Relaxed structures: Fm-3m ZrN(100) on Fm-3m BaS(100)

10 cells of ZrN(100) on 5 of BaS(100), with [021] along [01-3]; the film is strained by −1.4% and −1.4% in the plane and +0.7% along its normal. The learned potential PET-MAD placed the film on the substrate, for up to three pairs of terminations. DFT then relaxed up to 6 Å on each side of the interface, with the rest of the substrate held and the rest of the film rigid, and the same atoms of each slab alone.

The interface (30 Ba, 60 N, 30 S and 60 Zr atoms), relaxed in r2SCAN+rVV10:
180
Lattice="4.517 9.034 0 -9.034 4.517 0 0 0 44.8" pbc="T T F"
Ba -2.255 2.259 7.111
S -9.032 4.519 7.117
S -4.515 4.519 7.117
S 0.002 4.519 7.117
Ba -6.772 6.776 7.111
Ba -2.255 6.776 7.111
Ba 2.262 6.776 7.111
S -4.515 9.036 7.117
S 0.002 9.036 7.117
Ba -2.255 11.293 7.111
S -2.257 2.264 10.243
S -6.774 6.781 10.243
S -2.257 6.781 10.243
S 2.26 6.781 10.243
S -2.257 11.298 10.243
Ba -9.03 4.521 10.251
Ba -4.513 4.521 10.251
Ba 0.004 4.521 10.251
Ba -4.513 9.038 10.251
Ba 0.004 9.038 10.251
S 0 0 13.46
Ba -2.259 2.259 13.46
S -4.517 4.517 13.46
S 0 4.517 13.46
Ba -6.775 6.776 13.46
Ba -2.259 6.776 13.46
Ba 2.259 6.776 13.46
S -4.517 9.034 13.46
S 0 9.034 13.46
Ba -2.258 11.293 13.46
Ba 0 0 16.654
S -2.259 2.259 16.654
Ba -4.517 4.517 16.654
Ba 0 4.517 16.654
S -6.775 6.776 16.654
S -2.259 6.776 16.654
S 2.259 6.776 16.654
Ba -4.517 9.034 16.654
Ba 0 9.034 16.654
S -2.258 11.293 16.654
Ba -2.259 2.241 19.849
Ba -6.775 6.775 19.846
S -0.004 9.036 19.792
Ba -2.242 11.298 19.849
S -4.494 4.513 19.87
S -0.025 4.522 19.879
Ba -2.262 6.795 19.852
Ba 2.239 6.778 19.852
S -4.514 9.061 19.877
S -4.523 13.53 19.872
Ba -0.008 9.044 22.944
Ba -4.478 4.477 22.985
Ba -0.039 4.547 22.985
S -6.772 6.766 22.967
Ba 4.481 9 22.986
Ba -4.482 9.078 22.985
S -2.29 2.181 23.104
S 2.175 6.814 23.109
S -2.235 6.854 23.116
S -2.184 11.277 23.108
N -0.021 9.101 25.854
Zr -2.698 1.486 25.965
N -4.117 3.269 25.963
N -0.442 5.904 25.985
Zr 1.397 7.26 25.983
Zr -1.859 7.682 25.984
N 3.178 8.679 25.973
N -3.222 9.522 25.975
Zr -1.441 10.937 25.966
N -0.885 2.806 26.06
N -7.274 3.722 26.057
N 2.711 5.447 26.075
N -3.678 6.372 26.07
Zr 0.453 1.008 26.246
Zr -2.28 4.592 26.184
Zr -5.478 5.064 26.243
N -6.799 6.848 26.195
Zr -4.541 11.358 26.186
Zr 0.913 4.114 26.259
Zr -5.013 8.168 26.256
N -2.746 1.419 28.291
Zr -4.098 3.195 28.333
Zr -0.465 5.977 28.343
N 1.327 7.31 28.297
N -1.816 7.754 28.297
Zr 3.106 8.662 28.337
Zr -0.021 9.104 28.25
Zr -3.147 9.546 28.339
N -1.371 10.896 28.292
N 0.421 0.967 28.391
Zr -0.957 2.779 28.38
Zr -7.25 3.652 28.377
N 0.876 4.142 28.397
N -2.281 4.584 28.361
N -5.437 5.028 28.39
Zr 2.69 5.52 28.385
Zr -3.607 6.39 28.382
Zr -6.798 6.842 28.445
N -4.982 8.204 28.396
N -4.538 11.362 28.361
Zr 0.43 0.972 30.658
Zr -2.732 1.424 30.658
N -0.925 2.779 30.658
N -4.087 3.231 30.658
N -7.249 3.682 30.658
Zr 0.881 4.134 30.658
Zr -2.28 4.586 30.658
Zr -5.442 5.037 30.658
N 2.688 5.489 30.658
N -0.474 5.941 30.658
N -3.635 6.393 30.658
N -6.797 6.844 30.658
Zr 1.333 7.296 30.658
Zr -1.829 7.748 30.658
Zr -4.991 8.199 30.658
N 3.14 8.651 30.658
N -0.022 9.103 30.658
N -3.184 9.555 30.658
Zr -1.377 10.91 30.658
Zr -4.539 11.361 30.658
N 0.43 0.972 32.963
N -2.732 1.424 32.963
Zr -0.925 2.779 32.963
Zr -4.087 3.231 32.963
Zr -7.249 3.682 32.963
N 0.881 4.134 32.963
N -2.28 4.586 32.963
N -5.442 5.037 32.963
Zr 2.688 5.489 32.963
Zr -0.474 5.941 32.963
Zr -3.635 6.393 32.963
Zr -6.797 6.844 32.963
N 1.333 7.296 32.963
N -1.829 7.748 32.963
N -4.991 8.199 32.963
Zr 3.14 8.651 32.963
Zr -0.022 9.103 32.963
Zr -3.184 9.555 32.963
N -1.377 10.91 32.963
N -4.539 11.361 32.963
Zr 0.429 0.971 35.25
Zr -2.733 1.423 35.25
Zr 0.881 4.133 35.25
Zr -2.281 4.585 35.25
Zr -5.443 5.036 35.25
Zr 1.333 7.295 35.25
Zr -1.829 7.747 35.25
Zr -4.991 8.198 35.25
Zr -1.378 10.909 35.25
Zr -4.54 11.36 35.25
N -0.923 2.778 35.283
N -4.085 3.23 35.283
N -7.247 3.681 35.283
N 2.69 5.488 35.283
N -0.471 5.94 35.283
N -3.633 6.392 35.283
N -6.795 6.843 35.283
N 3.142 8.65 35.283
N -0.02 9.102 35.283
N -3.182 9.553 35.283
Zr -0.924 2.78 37.447
Zr -4.086 3.231 37.447
Zr -7.248 3.683 37.447
Zr 2.689 5.49 37.447
Zr -0.472 5.941 37.447
Zr -3.634 6.393 37.447
Zr -6.796 6.845 37.447
Zr 3.141 8.652 37.447
Zr -0.021 9.103 37.447
Zr -3.183 9.555 37.447
N 0.434 0.973 37.66
N -2.728 1.425 37.66
N 0.885 4.135 37.66
N -2.276 4.587 37.66
N -5.438 5.038 37.66
N 1.337 7.297 37.66
N -1.825 7.749 37.66
N -4.987 8.2 37.66
N -1.373 10.911 37.66
N -4.535 11.362 37.66

The strained slab of Fm-3m ZrN(100) alone (60 N and 60 Zr atoms), relaxed in r2SCAN+rVV10:
120
Lattice="4.517 9.034 0 -9.034 4.517 0 0 0 25.6" pbc="T T F"
N -0.926 2.781 6.988
N -4.088 3.232 6.988
N -7.249 3.684 6.988
N 2.688 5.491 6.988
N -0.474 5.943 6.988
N -3.636 6.394 6.988
N -6.798 6.846 6.988
N 3.14 8.653 6.988
N -0.022 9.105 6.988
N -3.184 9.556 6.988
Zr 0.429 0.974 7.167
Zr -2.732 1.426 7.167
Zr 0.881 4.136 7.167
Zr -2.281 4.588 7.167
Zr -5.443 5.039 7.167
Zr 1.333 7.298 7.167
Zr -1.829 7.75 7.167
Zr -4.991 8.201 7.167
Zr -1.377 10.911 7.167
Zr -4.539 11.363 7.167
N 0.429 0.974 9.345
N -2.732 1.426 9.345
N 0.881 4.136 9.345
N -2.281 4.588 9.345
N -5.443 5.039 9.345
N 1.333 7.298 9.345
N -1.829 7.749 9.345
N -4.991 8.201 9.345
N -1.377 10.911 9.345
N -4.539 11.363 9.345
Zr -0.925 2.781 9.367
Zr -4.088 3.232 9.367
Zr -7.249 3.684 9.367
Zr 2.688 5.491 9.367
Zr -0.474 5.943 9.367
Zr -3.636 6.394 9.367
Zr -6.798 6.846 9.367
Zr 3.14 8.653 9.367
Zr -0.022 9.104 9.367
Zr -3.184 9.556 9.367
Zr 0.429 0.974 11.648
Zr -2.732 1.426 11.648
N -0.926 2.781 11.648
N -4.088 3.232 11.648
N -7.249 3.684 11.648
Zr 0.881 4.136 11.648
Zr -2.281 4.588 11.648
Zr -5.443 5.039 11.648
N 2.688 5.491 11.648
N -0.474 5.943 11.648
N -3.636 6.394 11.648
N -6.798 6.846 11.648
Zr 1.333 7.298 11.648
Zr -1.829 7.75 11.648
Zr -4.991 8.201 11.648
N 3.14 8.653 11.648
N -0.022 9.105 11.648
N -3.184 9.556 11.648
Zr -1.377 10.911 11.648
Zr -4.539 11.363 11.648
N 0.429 0.974 13.953
N -2.732 1.426 13.953
Zr -0.926 2.781 13.953
Zr -4.088 3.232 13.953
Zr -7.249 3.684 13.953
N 0.881 4.136 13.953
N -2.281 4.588 13.953
N -5.443 5.039 13.953
Zr 2.688 5.491 13.953
Zr -0.474 5.943 13.953
Zr -3.636 6.394 13.953
Zr -6.798 6.846 13.953
N 1.333 7.298 13.953
N -1.829 7.75 13.953
N -4.991 8.201 13.953
Zr 3.14 8.653 13.953
Zr -0.022 9.105 13.953
Zr -3.184 9.556 13.953
N -1.377 10.911 13.953
N -4.539 11.363 13.953
Zr 0.429 0.973 16.239
Zr -2.733 1.425 16.239
Zr 0.881 4.135 16.239
Zr -2.281 4.587 16.239
Zr -5.443 5.038 16.239
Zr 1.332 7.297 16.239
Zr -1.83 7.748 16.239
Zr -4.992 8.2 16.239
Zr -1.378 10.91 16.239
Zr -4.54 11.362 16.239
N -0.923 2.78 16.272
N -4.085 3.232 16.272
N -7.247 3.683 16.272
N 2.69 5.49 16.272
N -0.472 5.942 16.272
N -3.634 6.393 16.272
N -6.796 6.845 16.272
N 3.142 8.652 16.272
N -0.02 9.104 16.272
N -3.182 9.555 16.272
Zr -0.924 2.781 18.436
Zr -4.086 3.233 18.436
Zr -7.248 3.685 18.436
Zr 2.689 5.492 18.436
Zr -0.473 5.943 18.436
Zr -3.635 6.395 18.436
Zr -6.796 6.847 18.436
Zr 3.141 8.653 18.436
Zr -0.021 9.105 18.436
Zr -3.183 9.557 18.436
N 0.433 0.975 18.65
N -2.728 1.427 18.65
N 0.885 4.137 18.65
N -2.277 4.589 18.65
N -5.439 5.04 18.65
N 1.337 7.299 18.65
N -1.825 7.75 18.65
N -4.987 8.202 18.65
N -1.373 10.912 18.65
N -4.535 11.364 18.65
